Relaxed structures from a DFT study of Ru(dmpd)2 adsorbed on Ru(0001)

They can include metastable forms and reference structures, such as a clean host or a free molecule. Learned potentials proposed many of the starting structures, and made any amorphous part.

A slab (C14H22Ru101), relaxed in rev-vdW-DF2 with the first 50 atoms held:
137
Lattice="13.5531 0 0 -6.7765 11.7373 0 0 0 27.5" pbc="T T F"
Ru 0 1.565 6
Ru 2.711 1.565 6
Ru 5.421 1.565 6
Ru 8.132 1.565 6
Ru 10.842 1.565 6
Ru -1.355 3.912 6
Ru 1.355 3.912 6
Ru 4.066 3.912 6
Ru 6.777 3.912 6
Ru 9.487 3.912 6
Ru -2.711 6.26 6
Ru 0 6.26 6
Ru 2.711 6.26 6
Ru 5.421 6.26 6
Ru 8.132 6.26 6
Ru -4.066 8.607 6
Ru -1.355 8.607 6
Ru 1.355 8.607 6
Ru 4.066 8.607 6
Ru 6.776 8.607 6
Ru -5.421 10.955 6
Ru -2.711 10.955 6
Ru 0 10.955 6
Ru 2.711 10.955 6
Ru 5.421 10.955 6
Ru 1.355 0.782 8.138
Ru 4.066 0.782 8.138
Ru 6.777 0.782 8.138
Ru 9.487 0.782 8.138
Ru 12.198 0.782 8.138
Ru 0 3.13 8.138
Ru 2.711 3.13 8.138
Ru 5.421 3.13 8.138
Ru 8.132 3.13 8.138
Ru 10.843 3.13 8.138
Ru -1.355 5.477 8.138
Ru 1.355 5.477 8.138
Ru 4.066 5.477 8.138
Ru 6.777 5.477 8.138
Ru 9.487 5.477 8.138
Ru -2.711 7.825 8.138
Ru 0 7.825 8.138
Ru 2.711 7.825 8.138
Ru 5.421 7.825 8.138
Ru 8.132 7.825 8.138
Ru -4.066 10.172 8.138
Ru -1.355 10.172 8.138
Ru 1.355 10.172 8.138
Ru 4.066 10.172 8.138
Ru 6.777 10.172 8.138
Ru -5.424 10.952 10.239
Ru -0.003 1.57 10.276
Ru 2.709 1.562 10.285
Ru 5.427 1.566 10.275
Ru 8.134 1.562 10.277
Ru 10.843 1.565 10.274
Ru -1.355 3.912 10.274
Ru 1.356 3.917 10.274
Ru 4.067 3.913 10.266
Ru 6.775 3.913 10.28
Ru 9.489 3.913 10.272
Ru -2.707 6.259 10.277
Ru 0.002 6.259 10.273
Ru 2.71 6.262 10.275
Ru 5.421 6.261 10.274
Ru 8.131 6.257 10.281
Ru -4.059 8.615 10.276
Ru -1.354 8.61 10.275
Ru 1.359 8.604 10.274
Ru 4.064 8.605 10.272
Ru 6.775 8.612 10.283
Ru -2.717 10.951 10.287
Ru -0.002 10.951 10.277
Ru 2.713 10.953 10.275
Ru 5.416 10.952 10.278
Ru 1.334 0.797 12.339
Ru 6.81 0.786 12.331
Ru 9.49 0.776 12.343
Ru 12.172 0.803 12.335
Ru 0.003 3.127 12.338
Ru 8.136 3.13 12.338
Ru 10.849 3.128 12.342
Ru 2.691 3.168 12.326
Ru 5.438 3.15 12.332
Ru -1.353 5.474 12.343
Ru 1.359 5.478 12.343
Ru 4.072 5.474 12.341
Ru 6.769 5.473 12.343
Ru 9.493 5.468 12.336
Ru -2.684 7.794 12.329
Ru 0.003 7.824 12.344
Ru 2.714 7.823 12.343
Ru 5.41 7.815 12.339
Ru 8.13 7.78 12.337
Ru -1.329 10.144 12.337
Ru 1.362 10.167 12.341
Ru 4.065 10.17 12.34
Ru 4.1 0.816 12.379
Ru -4.055 10.13 12.44
Ru 6.75 10.172 12.36
C -5.254 10.857 14.11
H 3.101 1.165 14.232
H 1.519 0.212 14.384
H 7.271 10.457 14.373
H 7.983 8.243 14.568
C -4.196 9.959 14.646
C 4.043 1.048 14.814
H -0.055 11.555 14.858
H 4.579 1.976 15.025
H -3.933 7.863 15.19
C -4.72 8.631 15.174
C -2.934 10.344 15.296
C -2.163 11.546 15.252
H -2.404 9.483 15.721
C -0.737 11.547 15.733
H 0.471 1.047 16.188
H 8.435 8.751 16.198
H 6.258 0.706 16.332
H 1.388 2.647 16.335
H -0.497 10.648 16.316
Ru 2.912 0.145 16.538
C 1.269 1.617 16.681
C 1.711 1.254 17.968
H -6.059 10.977 18.12
H -1.785 11.081 18.198
C -5.132 11.55 18.242
H -3.004 8.927 18.263
C -2.704 11.667 18.295
H 2.811 3.055 18.459
H -4.78 8.892 18.465
C -3.907 10.877 18.489
H 4.235 0.883 18.799
C -3.856 9.403 18.77
C 2.212 2.276 18.952
H 1.34 2.77 19.413
H 2.792 1.833 19.77
H -3.724 9.239 19.852

A slab (C14H22Ru101), relaxed in rev-vdW-DF2 with the first 50 atoms held:
137
Lattice="13.5531 0 0 -6.7765 11.7373 0 0 0 27.5" pbc="T T F"
Ru 0 1.565 6
Ru 2.711 1.565 6
Ru 5.421 1.565 6
Ru 8.132 1.565 6
Ru 10.842 1.565 6
Ru -1.355 3.912 6
Ru 1.355 3.912 6
Ru 4.066 3.912 6
Ru 6.777 3.912 6
Ru 9.487 3.912 6
Ru -2.711 6.26 6
Ru 0 6.26 6
Ru 2.711 6.26 6
Ru 5.421 6.26 6
Ru 8.132 6.26 6
Ru -4.066 8.607 6
Ru -1.355 8.607 6
Ru 1.355 8.607 6
Ru 4.066 8.607 6
Ru 6.776 8.607 6
Ru -5.421 10.955 6
Ru -2.711 10.955 6
Ru 0 10.955 6
Ru 2.711 10.955 6
Ru 5.421 10.955 6
Ru 1.355 0.782 8.138
Ru 4.066 0.782 8.138
Ru 6.777 0.782 8.138
Ru 9.487 0.782 8.138
Ru 12.198 0.782 8.138
Ru 0 3.13 8.138
Ru 2.711 3.13 8.138
Ru 5.421 3.13 8.138
Ru 8.132 3.13 8.138
Ru 10.843 3.13 8.138
Ru -1.355 5.477 8.138
Ru 1.355 5.477 8.138
Ru 4.066 5.477 8.138
Ru 6.777 5.477 8.138
Ru 9.487 5.477 8.138
Ru -2.711 7.825 8.138
Ru 0 7.825 8.138
Ru 2.711 7.825 8.138
Ru 5.421 7.825 8.138
Ru 8.132 7.825 8.138
Ru -4.066 10.172 8.138
Ru -1.355 10.172 8.138
Ru 1.355 10.172 8.138
Ru 4.066 10.172 8.138
Ru 6.777 10.172 8.138
Ru -0.002 1.563 10.279
Ru 2.697 1.571 10.27
Ru 5.423 1.57 10.262
Ru 8.133 1.565 10.263
Ru 10.842 1.563 10.28
Ru -1.356 3.914 10.274
Ru 1.356 3.914 10.28
Ru 4.065 3.913 10.284
Ru 6.775 3.91 10.274
Ru 9.483 3.912 10.286
Ru -2.711 6.263 10.278
Ru 0 6.261 10.277
Ru 2.711 6.259 10.275
Ru 5.419 6.264 10.271
Ru 8.13 6.26 10.275
Ru -4.066 8.608 10.275
Ru -1.356 8.603 10.282
Ru 1.353 8.607 10.276
Ru 4.068 8.607 10.274
Ru 6.774 8.608 10.275
Ru -2.72 10.95 10.268
Ru -5.423 10.956 10.272
Ru 0.006 10.959 10.272
Ru 2.707 10.956 10.269
Ru 5.42 10.955 10.274
Ru 1.344 0.783 12.342
Ru 4.038 0.772 12.345
Ru 9.502 0.782 12.337
Ru 12.193 0.779 12.344
Ru 0.001 3.13 12.342
Ru 2.684 3.142 12.34
Ru 8.158 3.144 12.337
Ru 10.841 3.126 12.343
Ru -1.355 5.477 12.342
Ru 1.359 5.478 12.344
Ru 4.057 5.485 12.339
Ru 6.782 5.492 12.337
Ru 9.486 5.48 12.343
Ru -2.714 7.823 12.344
Ru 0.005 7.817 12.344
Ru 2.709 7.826 12.342
Ru 5.418 7.827 12.342
Ru 8.134 7.825 12.341
Ru -4.105 10.15 12.336
Ru 1.395 10.147 12.336
Ru 4.061 10.175 12.342
Ru 6.779 10.173 12.343
Ru 6.766 0.77 12.392
Ru 5.42 3.169 12.357
Ru -1.353 10.152 12.356
C 5.428 0.136 14.061
H 4.376 0.569 14.255
H -1.36 10.817 14.443
H 5.218 2.722 14.461
C 6.461 0.957 14.705
C 6.184 2.374 14.907
H 6.905 5.334 15
H 8.563 0.657 15.216
H 0.778 10.915 15.232
H 5.259 4.814 15.412
C 7.567 0.256 15.456
H 2.686 1.316 15.739
C 6.838 3.337 15.736
C 6.31 4.744 15.729
H 3.106 3.049 15.795
C 2.88 2.165 16.411
H 8.661 2.304 16.413
H 7.494 0.318 16.593
C 7.843 2.974 16.683
H 6.435 5.223 16.71
H 1.942 2.387 16.949
Ru 6.111 1.688 17.04
H -3.005 11.503 17.159
H -1.3 9.945 17.341
C 3.974 1.89 17.406
H 8.136 3.753 17.39
H 4.572 3.949 17.548
C 4.314 0.54 17.712
C 4.736 2.965 17.998
H 0.172 10.254 18.308
C -0.918 10.387 18.273
C 5.482 0.106 18.424
C 6.382 0.993 19.094
H 4.869 3.017 19.08
H -1.339 9.814 19.116
H 7.333 0.547 19.401
H 6.037 1.77 19.772

A slab (C14H22Ru101), relaxed in rev-vdW-DF2 with the first 50 atoms held:
137
Lattice="13.5531 0 0 -6.7765 11.7373 0 0 0 27.5" pbc="T T F"
Ru 0 1.565 6
Ru 2.711 1.565 6
Ru 5.421 1.565 6
Ru 8.132 1.565 6
Ru 10.842 1.565 6
Ru -1.355 3.912 6
Ru 1.355 3.912 6
Ru 4.066 3.912 6
Ru 6.777 3.912 6
Ru 9.487 3.912 6
Ru -2.711 6.26 6
Ru 0 6.26 6
Ru 2.711 6.26 6
Ru 5.421 6.26 6
Ru 8.132 6.26 6
Ru -4.066 8.607 6
Ru -1.355 8.607 6
Ru 1.355 8.607 6
Ru 4.066 8.607 6
Ru 6.776 8.607 6
Ru -5.421 10.955 6
Ru -2.711 10.955 6
Ru 0 10.955 6
Ru 2.711 10.955 6
Ru 5.421 10.955 6
Ru 1.355 0.782 8.138
Ru 4.066 0.782 8.138
Ru 6.777 0.782 8.138
Ru 9.487 0.782 8.138
Ru 12.198 0.782 8.138
Ru 0 3.13 8.138
Ru 2.711 3.13 8.138
Ru 5.421 3.13 8.138
Ru 8.132 3.13 8.138
Ru 10.843 3.13 8.138
Ru -1.355 5.477 8.138
Ru 1.355 5.477 8.138
Ru 4.066 5.477 8.138
Ru 6.777 5.477 8.138
Ru 9.487 5.477 8.138
Ru -2.711 7.825 8.138
Ru 0 7.825 8.138
Ru 2.711 7.825 8.138
Ru 5.421 7.825 8.138
Ru 8.132 7.825 8.138
Ru -4.066 10.172 8.138
Ru -1.355 10.172 8.138
Ru 1.355 10.172 8.138
Ru 4.066 10.172 8.138
Ru 6.777 10.172 8.138
Ru -0.001 1.564 10.279
Ru 2.698 1.571 10.272
Ru 5.423 1.571 10.262
Ru 8.133 1.565 10.263
Ru 10.842 1.563 10.28
Ru -1.356 3.914 10.274
Ru 1.356 3.914 10.28
Ru 4.065 3.913 10.284
Ru 6.775 3.91 10.273
Ru 9.483 3.912 10.286
Ru -2.711 6.263 10.278
Ru 0 6.261 10.277
Ru 2.711 6.259 10.274
Ru 5.419 6.264 10.271
Ru 8.131 6.26 10.275
Ru -4.066 8.608 10.275
Ru -1.356 8.603 10.283
Ru 1.354 8.607 10.276
Ru 4.068 8.607 10.274
Ru 6.774 8.608 10.275
Ru -2.719 10.95 10.268
Ru -5.423 10.956 10.272
Ru 0.006 10.959 10.272
Ru 2.707 10.956 10.269
Ru 5.421 10.955 10.274
Ru 1.345 0.783 12.342
Ru 4.04 0.774 12.347
Ru 9.504 0.782 12.336
Ru 12.193 0.779 12.344
Ru 0.001 3.13 12.342
Ru 2.686 3.142 12.341
Ru 8.158 3.144 12.337
Ru 10.842 3.126 12.343
Ru -1.355 5.477 12.342
Ru 1.359 5.478 12.344
Ru 4.058 5.484 12.339
Ru 6.782 5.491 12.337
Ru 9.486 5.48 12.343
Ru -2.714 7.823 12.344
Ru 0.005 7.817 12.344
Ru 2.709 7.826 12.342
Ru 5.418 7.827 12.342
Ru 8.134 7.825 12.341
Ru 1.395 10.146 12.335
Ru -4.104 10.15 12.337
Ru 4.062 10.175 12.342
Ru 6.779 10.173 12.343
Ru 6.766 0.769 12.388
Ru 5.418 3.171 12.354
Ru -1.353 10.152 12.356
C 5.441 0.132 14.069
H 4.398 0.575 14.27
H -1.352 10.812 14.446
H 5.258 2.714 14.488
C 6.491 0.941 14.701
C 6.229 2.36 14.912
H 6.973 5.317 14.985
H 8.605 0.614 15.151
H 0.799 10.887 15.203
C 7.609 0.228 15.422
H 5.337 4.804 15.442
C 6.917 3.318 15.718
C 6.396 4.728 15.729
H 2.771 1.265 15.849
H 3.182 3.002 15.873
H 8.755 2.272 16.324
C 2.978 2.123 16.505
H 7.576 0.294 16.562
C 7.953 2.948 16.625
H 6.552 5.204 16.707
Ru 6.225 1.671 17.043
H 2.053 2.345 17.065
H -2.87 11.476 17.249
H 8.278 3.724 17.322
H -1.148 9.932 17.388
C 4.101 1.866 17.473
H 4.69 3.93 17.581
C 4.459 0.521 17.78
C 4.873 2.95 18.033
H 0.345 10.254 18.316
C -0.746 10.381 18.308
C 5.65 0.098 18.46
C 6.565 0.995 19.095
H 5.037 3.012 19.111
H -1.143 9.81 19.163
H 7.527 0.556 19.377
H 6.238 1.779 19.774

A slab (C14H22Ru101), relaxed in rev-vdW-DF2 with the first 50 atoms held:
137
Lattice="13.5531 0 0 -6.7765 11.7373 0 0 0 27.5" pbc="T T F"
Ru 0 1.565 6
Ru 2.711 1.565 6
Ru 5.421 1.565 6
Ru 8.132 1.565 6
Ru 10.842 1.565 6
Ru -1.355 3.912 6
Ru 1.355 3.912 6
Ru 4.066 3.912 6
Ru 6.777 3.912 6
Ru 9.487 3.912 6
Ru -2.711 6.26 6
Ru 0 6.26 6
Ru 2.711 6.26 6
Ru 5.421 6.26 6
Ru 8.132 6.26 6
Ru -4.066 8.607 6
Ru -1.355 8.607 6
Ru 1.355 8.607 6
Ru 4.066 8.607 6
Ru 6.776 8.607 6
Ru -5.421 10.955 6
Ru -2.711 10.955 6
Ru 0 10.955 6
Ru 2.711 10.955 6
Ru 5.421 10.955 6
Ru 1.355 0.782 8.138
Ru 4.066 0.782 8.138
Ru 6.777 0.782 8.138
Ru 9.487 0.782 8.138
Ru 12.198 0.782 8.138
Ru 0 3.13 8.138
Ru 2.711 3.13 8.138
Ru 5.421 3.13 8.138
Ru 8.132 3.13 8.138
Ru 10.843 3.13 8.138
Ru -1.355 5.477 8.138
Ru 1.355 5.477 8.138
Ru 4.066 5.477 8.138
Ru 6.777 5.477 8.138
Ru 9.487 5.477 8.138
Ru -2.711 7.825 8.138
Ru 0 7.825 8.138
Ru 2.711 7.825 8.138
Ru 5.421 7.825 8.138
Ru 8.132 7.825 8.138
Ru -4.066 10.172 8.138
Ru -1.355 10.172 8.138
Ru 1.355 10.172 8.138
Ru 4.066 10.172 8.138
Ru 6.777 10.172 8.138
Ru 0 1.566 10.278
Ru 2.708 1.563 10.273
Ru 5.423 1.564 10.271
Ru 8.127 1.566 10.282
Ru 10.84 1.568 10.284
Ru -1.367 3.911 10.29
Ru 1.357 3.918 10.278
Ru 4.065 3.912 10.273
Ru 6.772 3.919 10.278
Ru 9.495 3.914 10.29
Ru -2.713 6.261 10.273
Ru -0.002 6.26 10.271
Ru 2.71 6.26 10.27
Ru 5.42 6.26 10.27
Ru 8.132 6.261 10.27
Ru -4.066 8.61 10.274
Ru -1.356 8.61 10.273
Ru 1.353 8.609 10.275
Ru 4.065 8.611 10.274
Ru 6.778 8.608 10.276
Ru -5.42 10.956 10.267
Ru -2.712 10.953 10.274
Ru -0.003 10.957 10.268
Ru 2.71 10.958 10.281
Ru 5.42 10.955 10.276
Ru 1.388 0.774 12.329
Ru 4.067 0.785 12.344
Ru 6.743 0.767 12.33
Ru 2.728 3.126 12.334
Ru 5.399 3.127 12.334
Ru 0.047 3.16 12.336
Ru 8.085 3.16 12.345
Ru -1.358 5.512 12.336
Ru 1.362 5.494 12.335
Ru 4.066 5.478 12.338
Ru 6.766 5.499 12.333
Ru 9.49 5.516 12.335
Ru -2.71 7.826 12.342
Ru -0.001 7.823 12.341
Ru 2.711 7.831 12.339
Ru 5.423 7.83 12.339
Ru 8.134 7.823 12.343
Ru 1.339 10.146 12.334
Ru 4.067 10.116 12.332
Ru 6.791 10.143 12.333
Ru -4.067 10.174 12.344
Ru -1.355 10.173 12.343
Ru 9.448 0.763 12.371
Ru 12.245 0.769 12.372
Ru 10.849 3.153 12.393
H 9.933 0.1 14.294
H 7.623 3.201 14.334
H 11.669 0.15 14.353
H 0.463 3.329 14.448
C 12.407 0.889 14.715
C 9.342 0.876 14.837
C 10.883 2.925 14.843
C 9.57 2.288 14.858
C 12.174 2.27 14.978
H -0.196 0.471 15.052
H 8.34 0.541 15.116
H 10.873 3.983 15.122
C 8.389 3.166 15.169
C -0.198 3.122 15.335
H 8.666 4.202 15.399
H -0.485 4.101 15.738
H 0.462 2.594 16.041
H 7.8 2.739 15.996
Ru 10.821 1.33 16.446
H 3.609 10.199 16.637
H 5.373 10.742 16.65
C 4.347 10.937 16.967
H 9.528 3.5 17.729
H -1.767 4.434 17.904
C 9.857 2.492 18.005
C 4.071 11.715 18.113
C 11.808 1.074 18.337
C 11.259 2.385 18.343
H -0.372 3.394 18.319
H 12.889 0.915 18.415
H 9.085 1.926 18.524
C -1.429 3.597 18.533
H 2.034 11.074 18.484
C 2.936 11.371 19.041
H -1.503 3.933 19.581
H 9.461 0.444 19.734
H 3.243 10.509 19.656
